Relaxed point defects in Gd2Ge2O7 (P1)

Each is one defect in a periodic cell, named by the atoms that it adds and removes. Nearby atoms may have rearranged, and its site needn't be the most stable one. Unless it was free, the lattice is the bulk crystal's, which may come from another functional.

One O vacancy (Gd24Ge24O83), relaxed in r2SCAN:
131
Lattice="6.5728 -6.8775 -0.0414 20.1759 -6.9274 -0.1145 1.3671 0.4485 18.4222" pbc="T T T"
Gd 17.972 -10.13 -0.1
Gd 4.6 -3.237 -0.005
O 20.183 -9.236 0.361
O 15.73 -6.98 0.441
O 6.811 -2.341 0.438
O 8.933 -6.95 0.489
O 22.719 -10.807 0.776
O 9.347 -3.913 0.851
O 17.771 -8.402 1.572
O 4.392 -1.513 1.676
O 26.671 -13.585 2.07
Ge 16.345 -7.529 2.106
Ge 9.547 -7.497 2.159
O 13.29 -6.682 2.164
O 5.122 -3.979 2.221
O 11.922 -3.993 2.181
O 15.214 -8.682 2.715
O 22.015 -8.699 2.692
Gd 12.918 -8.882 3.037
Gd 19.718 -8.899 2.983
Ge 6.075 -5.216 3.044
Ge 12.872 -5.23 3.009
Gd 23.118 -10.693 3.054
Gd 9.739 -3.803 3.133
O 9.869 -6.174 3.22
O 16.656 -6.205 3.172
O 20.83 -11.062 3.37
O 7.453 -4.167 3.453
O 17.71 -9.025 4.424
O 25.608 -12.44 4.512
O 4.345 -2.15 4.516
O 12.239 -5.504 4.599
O 13.67 -8.994 5.237
O 20.442 -9.003 5.201
O 23.03 -11.177 5.405
Gd 17.125 -6.649 5.486
O 9.661 -4.247 5.485
Gd 10.345 -6.606 5.585
Gd 20.585 -11.306 5.778
O 14.888 -6.528 5.826
O 8.089 -6.486 5.858
Gd 7.199 -4.39 5.871
Ge 17.348 -9.842 5.981
Ge 3.955 -2.952 6.07
Ge 20.691 -7.799 6.417
Ge 13.837 -7.769 6.456
O 12.293 -6.911 6.833
O 19.151 -6.827 6.814
O 18.686 -10.547 6.868
O 16.634 -8.563 6.904
O 5.29 -3.644 6.967
O 3.136 -1.711 6.955
O 21.195 -11.294 8.007
O 20.841 -8.36 8.046
O 7.89 -4.267 8.045
O 14.097 -8.322 8.077
O 10.12 -6.166 8.077
O 16.977 -6.168 8.115
Ge 18.704 -6.708 8.537
Ge 12.012 -6.53 8.67
Ge 22.528 -11.861 8.942
Gd 19.383 -10.116 8.999
Ge 9.181 -4.955 8.954
Gd 6.002 -3.212 9.113
Gd 16.012 -8.381 9.253
O 18.316 -8.183 9.346
Gd 2.691 -1.415 9.316
O 4.946 -1.246 9.367
O 26.103 -12.495 9.52
O 23.631 -10.585 9.459
O 10.311 -3.691 9.502
O 21.144 -9.363 10.356
O 15.433 -5.876 10.42
O 8.759 -5.809 10.453
O 7.762 -2.485 10.47
O 12.565 -3.877 11.425
O 5.709 -3.741 11.622
Gd 26.972 -12.857 11.768
Gd 23.629 -11.014 11.812
O 16.653 -8.72 11.776
Gd 10.241 -4.165 11.845
O 3.278 -1.799 11.838
Ge 20.461 -9.666 11.911
Ge 7.106 -2.747 12.049
O 11.357 -6.195 12.139
O 18.111 -6.199 12.119
Gd 13.671 -5.978 12.053
O 20.015 -8.208 12.728
O 21.407 -10.887 12.761
O 13.289 -8.161 12.838
Ge 17.012 -7.367 12.774
Ge 10.21 -7.328 12.795
O 8.055 -4.009 12.817
O 8.793 -6.426 13.31
O 15.61 -6.449 13.326
O 24.019 -10.959 14.07
O 10.668 -4.088 14.106
O 26.546 -12.549 14.439
O 17.632 -7.885 14.454
O 13.185 -5.657 14.515
O 4.261 -0.968 14.524
O 21.893 -9.311 14.959
Gd 20.035 -8.002 14.986
Gd 8.596 -4.735 15.026
Gd 15.404 -4.737 15.044
O 8.522 -2.425 15.046
Ge 25.334 -11.447 15.079
Gd 13.229 -8.001 15.087
Ge 11.965 -4.545 15.149
Ge 16.322 -8.242 15.589
Ge 2.951 -1.33 15.656
O 19.438 -10.128 15.843
O 6.045 -3.222 15.945
O 15.279 -6.916 16.125
O 1.911 0.001 16.18
O 17.708 -5.451 16.295
O 10.921 -5.425 16.33
O 17.028 -8.994 17.023
O 23.822 -9.007 16.983
O 19.446 -7.527 17.192
O 12.642 -7.5 17.266
O 21.898 -11.198 17.428
O 8.523 -4.302 17.5
Ge 18.415 -6.198 17.732
Ge 11.612 -6.159 17.782
Gd 28.075 -13.328 18.242
Ge 22.779 -9.89 18.172
Ge 9.404 -2.999 18.249
O 26.217 -12.02 18.274
Gd 14.7 -6.431 18.34
O 12.851 -5.108 18.353
